Relaxed structures from a DFT study of interstitial H at the antiphase boundary on (110) in SiC (F-43m)

They can include metastable forms and reference structures, such as a clean host or a free molecule. Learned potentials proposed many of the starting structures, and made any amorphous part.

A guest at one site (C176HSi176, charge +1), relaxed in r2SCAN:
353
Lattice="6.1609 -8.7129 0 6.1609 8.7129 0 0 0 34.0665" pbc="T T T"
Si 4.621 -6.333 0.664
Si 7.702 -6.333 0.664
C 6.161 -5.244 0.676
Si 1.54 -1.977 0.665
Si 4.62 -1.977 0.665
Si 7.702 -1.977 0.665
Si 10.783 -1.977 0.665
C 3.081 -0.888 0.678
C 6.161 -0.889 0.678
C 9.242 -0.888 0.678
Si 4.622 2.379 0.665
Si 7.701 2.379 0.665
C 3.081 3.468 0.678
C 6.161 3.468 0.678
C 9.241 3.468 0.678
C 6.161 7.825 0.678
Si 6.161 -8.509 2.214
Si 3.079 -4.154 2.215
Si 6.161 -4.152 2.211
Si 9.244 -4.154 2.215
C 4.62 -3.067 2.205
C 7.703 -3.067 2.205
Si 3.081 0.203 2.214
Si 6.161 0.202 2.214
Si 9.242 0.203 2.214
C 1.541 1.291 2.204
C 4.622 1.289 2.206
C 7.701 1.289 2.206
C 10.782 1.291 2.204
Si 6.161 4.559 2.216
C 4.622 5.647 2.206
C 7.701 5.647 2.206
Si 4.62 -6.332 3.729
Si 7.703 -6.332 3.729
Si 1.539 -1.977 3.732
Si 4.619 -1.977 3.729
Si 7.704 -1.977 3.729
Si 10.784 -1.977 3.732
Si 4.624 2.376 3.733
Si 7.699 2.376 3.733
C 6.161 -5.245 3.769
C 3.08 -0.89 3.775
C 6.161 -0.896 3.774
C 9.243 -0.89 3.775
C 3.084 3.464 3.775
C 6.161 3.465 3.776
C 9.239 3.464 3.775
C 6.161 7.824 3.774
C 1.539 1.292 5.249
C 10.784 1.292 5.249
Si 6.161 -8.506 5.319
Si 3.073 -4.152 5.318
Si 9.25 -4.152 5.318
Si 6.161 -4.148 5.303
C 4.618 -3.071 5.254
C 7.705 -3.071 5.254
Si 3.078 0.209 5.317
Si 6.161 0.194 5.319
Si 9.245 0.209 5.317
C 4.625 1.28 5.253
C 7.698 1.28 5.253
Si 6.161 4.561 5.321
C 4.623 5.646 5.253
C 7.7 5.646 5.253
Si 4.612 -6.346 6.768
Si 7.711 -6.346 6.768
Si 1.535 -1.984 6.771
Si 4.598 -1.979 6.761
Si 7.725 -1.979 6.761
Si 10.788 -1.984 6.771
Si 4.629 2.36 6.772
Si 7.694 2.36 6.772
C 6.161 -5.249 6.892
C 3.071 -0.883 6.907
C 6.161 -0.921 6.924
C 9.252 -0.883 6.907
C 3.091 3.456 6.903
C 6.161 3.461 6.907
C 9.231 3.456 6.903
C 6.161 7.825 6.907
H 6.162 -3.449 8.121
C 6.161 -4.555 8.333
C 3.078 -0.199 8.396
C 6.161 -0.215 8.398
C 9.245 -0.199 8.396
C 3.131 4.117 8.395
C 6.161 4.141 8.395
C 9.191 4.117 8.395
C 6.161 8.514 8.393
Si 4.443 -3.432 8.541
Si 7.88 -3.432 8.541
Si 1.536 0.897 8.519
Si 4.623 0.887 8.526
Si 7.7 0.887 8.526
Si 10.786 0.897 8.519
Si 4.65 5.25 8.524
Si 7.673 5.25 8.524
Si 6.161 -5.633 10.02
Si 3.064 -1.288 9.983
Si 6.161 -1.303 9.975
Si 9.258 -1.288 9.983
C 1.532 1.996 10.038
C 10.791 1.996 10.038
Si 3.097 3.043 9.992
Si 6.161 3.049 9.983
Si 9.225 3.044 9.992
C 4.625 6.328 10.049
C 7.697 6.328 10.049
Si 6.161 7.418 9.978
C 4.61 -2.39 10.053
C 7.713 -2.39 10.053
C 4.626 1.962 10.054
C 7.696 1.962 10.054
C 6.161 -4.544 11.538
C 3.075 -0.198 11.527
C 6.161 -0.219 11.527
C 9.248 -0.198 11.527
C 3.086 4.15 11.529
C 6.161 4.149 11.528
C 9.237 4.15 11.529
C 6.161 8.514 11.524
Si 4.61 -3.473 11.581
Si 7.713 -3.473 11.581
Si 1.535 0.892 11.566
Si 4.624 0.877 11.571
Si 7.699 0.877 11.571
Si 10.788 0.892 11.566
Si 4.626 5.239 11.571
Si 7.697 5.239 11.571
Si 6.161 -5.653 13.097
C 4.617 -2.383 13.099
C 7.706 -2.383 13.099
Si 3.075 -1.294 13.089
Si 6.161 -1.301 13.091
Si 9.247 -1.294 13.089
C 1.54 1.975 13.096
C 4.623 1.967 13.097
C 7.7 1.967 13.097
C 10.783 1.975 13.096
Si 3.085 3.057 13.09
Si 6.161 3.057 13.088
Si 9.238 3.057 13.09
C 4.623 6.328 13.096
C 7.7 6.328 13.096
Si 6.161 7.418 13.086
C 6.161 -4.559 14.626
Si 4.618 -3.473 14.64
Si 7.705 -3.473 14.64
C 3.08 -0.206 14.625
C 6.161 -0.209 14.625
C 9.243 -0.206 14.625
Si 1.54 0.884 14.638
Si 4.622 0.881 14.639
Si 7.701 0.881 14.639
Si 10.782 0.884 14.638
C 3.083 4.149 14.625
C 6.161 4.149 14.624
C 9.24 4.149 14.625
Si 4.623 5.239 14.638
Si 7.7 5.239 14.638
C 6.161 8.508 14.624
Si 6.161 -5.653 16.177
C 4.62 -2.386 16.17
C 7.703 -2.386 16.17
Si 3.08 -1.297 16.175
Si 6.161 -1.298 16.176
Si 9.243 -1.297 16.175
C 1.541 1.972 16.168
C 4.621 1.97 16.169
C 7.701 1.97 16.169
C 10.782 1.972 16.168
Si 3.082 3.059 16.176
Si 6.161 3.058 16.175
Si 9.241 3.059 16.176
C 4.622 6.327 16.168
C 7.701 6.327 16.168
Si 6.161 7.416 16.174
C 6.161 -4.563 17.713
Si 4.621 -3.475 17.712
Si 7.702 -3.475 17.712
C 3.081 -0.207 17.713
C 6.161 -0.208 17.713
C 9.242 -0.207 17.713
Si 1.541 0.882 17.711
Si 4.621 0.881 17.712
Si 7.702 0.881 17.711
Si 10.782 0.882 17.711
C 3.081 4.149 17.713
C 6.161 4.149 17.713
C 9.241 4.149 17.713
Si 4.622 5.238 17.711
Si 7.701 5.238 17.711
C 6.161 8.506 17.712
C 4.621 -2.387 19.241
C 7.702 -2.387 19.241
C 1.541 1.97 19.24
C 4.621 1.969 19.24
C 7.702 1.969 19.24
C 10.782 1.97 19.24
C 4.621 6.326 19.24
C 7.701 6.326 19.24
Si 6.161 -5.656 19.262
Si 3.081 -1.299 19.261
Si 6.161 -1.3 19.262
Si 9.242 -1.299 19.261
Si 3.081 3.057 19.261
Si 6.161 3.057 19.261
Si 9.242 3.057 19.261
Si 6.161 7.414 19.261
C 6.161 -4.563 20.809
Si 4.621 -3.477 20.777
Si 7.702 -3.477 20.777
C 3.081 -0.207 20.809
C 6.161 -0.207 20.809
C 9.242 -0.207 20.809
Si 1.541 0.88 20.776
Si 4.621 0.88 20.777
Si 7.702 0.88 20.777
Si 10.782 0.88 20.776
C 3.081 4.15 20.809
C 6.161 4.15 20.809
C 9.242 4.15 20.809
Si 4.621 5.236 20.776
Si 7.701 5.236 20.776
C 6.161 8.506 20.809
C 4.621 -2.385 22.287
C 7.702 -2.385 22.287
C 1.541 1.972 22.287
C 4.621 1.972 22.287
C 7.702 1.972 22.287
C 10.782 1.972 22.287
C 4.621 6.328 22.287
C 7.702 6.328 22.287
Si 6.161 -5.66 22.364
Si 3.081 -1.304 22.364
Si 6.161 -1.304 22.364
Si 9.242 -1.304 22.364
Si 3.081 3.053 22.364
Si 6.161 3.053 22.364
Si 9.242 3.053 22.364
Si 6.161 7.409 22.363
Si 4.621 -3.467 23.813
Si 7.702 -3.467 23.813
Si 1.541 0.89 23.812
Si 4.621 0.89 23.813
Si 7.702 0.89 23.813
Si 10.782 0.89 23.812
Si 4.621 5.246 23.812
Si 7.702 5.246 23.812
C 6.161 -4.56 23.942
C 3.081 -0.204 23.942
C 6.161 -0.204 23.942
C 9.242 -0.204 23.942
C 3.081 4.153 23.942
C 6.161 4.153 23.942
C 9.242 4.153 23.942
C 6.161 8.509 23.942
C 6.161 -5.248 25.427
C 3.081 -0.891 25.428
C 6.161 -0.891 25.428
C 9.242 -0.891 25.428
C 3.081 3.465 25.428
C 6.161 3.465 25.428
C 9.242 3.465 25.428
C 6.161 7.822 25.427
Si 4.621 -6.341 25.558
Si 7.702 -6.341 25.558
Si 1.541 -1.984 25.558
Si 4.621 -1.984 25.558
Si 7.702 -1.984 25.558
Si 10.782 -1.984 25.558
Si 4.621 2.372 25.558
Si 7.702 2.372 25.558
Si 6.161 -8.504 27.007
Si 3.081 -4.148 27.007
Si 6.161 -4.148 27.007
Si 9.242 -4.148 27.007
Si 3.081 0.209 27.007
Si 6.161 0.209 27.007
Si 9.242 0.209 27.007
Si 6.161 4.565 27.007
C 4.621 -3.066 27.082
C 7.702 -3.066 27.082
C 1.541 1.29 27.082
C 4.621 1.29 27.082
C 7.702 1.29 27.082
C 10.782 1.29 27.082
C 4.621 5.646 27.082
C 7.702 5.646 27.082
Si 4.621 -6.331 28.594
Si 7.702 -6.331 28.594
C 6.161 -5.245 28.56
Si 1.541 -1.975 28.594
Si 4.621 -1.975 28.594
Si 7.702 -1.975 28.594
Si 10.782 -1.975 28.594
C 3.081 -0.888 28.56
C 6.161 -0.888 28.56
C 9.242 -0.888 28.56
Si 4.621 2.382 28.594
Si 7.702 2.382 28.594
C 3.081 3.468 28.56
C 6.161 3.468 28.56
C 9.242 3.468 28.56
C 6.161 7.825 28.56
Si 6.161 -8.508 30.109
Si 3.081 -4.152 30.109
Si 6.161 -4.152 30.109
Si 9.242 -4.152 30.109
C 4.621 -3.064 30.129
C 7.702 -3.064 30.129
Si 3.081 0.205 30.109
Si 6.161 0.205 30.109
Si 9.242 0.205 30.109
C 1.541 1.292 30.129
C 4.621 1.292 30.129
C 7.702 1.292 30.129
C 10.782 1.292 30.129
Si 6.161 4.561 30.109
C 4.621 5.649 30.129
C 7.702 5.649 30.129
Si 4.621 -6.333 31.659
Si 7.702 -6.333 31.659
C 6.161 -5.244 31.656
Si 1.541 -1.976 31.659
Si 4.621 -1.976 31.659
Si 7.702 -1.976 31.659
Si 10.782 -1.976 31.659
C 3.081 -0.887 31.656
C 6.161 -0.888 31.656
C 9.242 -0.887 31.656
Si 4.621 2.38 31.659
Si 7.701 2.38 31.659
C 3.081 3.469 31.656
C 6.161 3.469 31.656
C 9.242 3.469 31.656
C 6.161 7.826 31.656
Si 6.161 -8.51 33.195
Si 3.08 -4.154 33.195
Si 6.161 -4.153 33.194
Si 9.242 -4.154 33.195
C 4.621 -3.065 33.2
C 7.702 -3.065 33.2
Si 3.081 0.203 33.195
Si 6.161 0.202 33.195
Si 9.242 0.203 33.195
C 1.541 1.291 33.2
C 4.621 1.291 33.2
C 7.701 1.291 33.2
C 10.782 1.291 33.2
Si 6.161 4.559 33.195
C 4.621 5.648 33.2
C 7.701 5.648 33.2
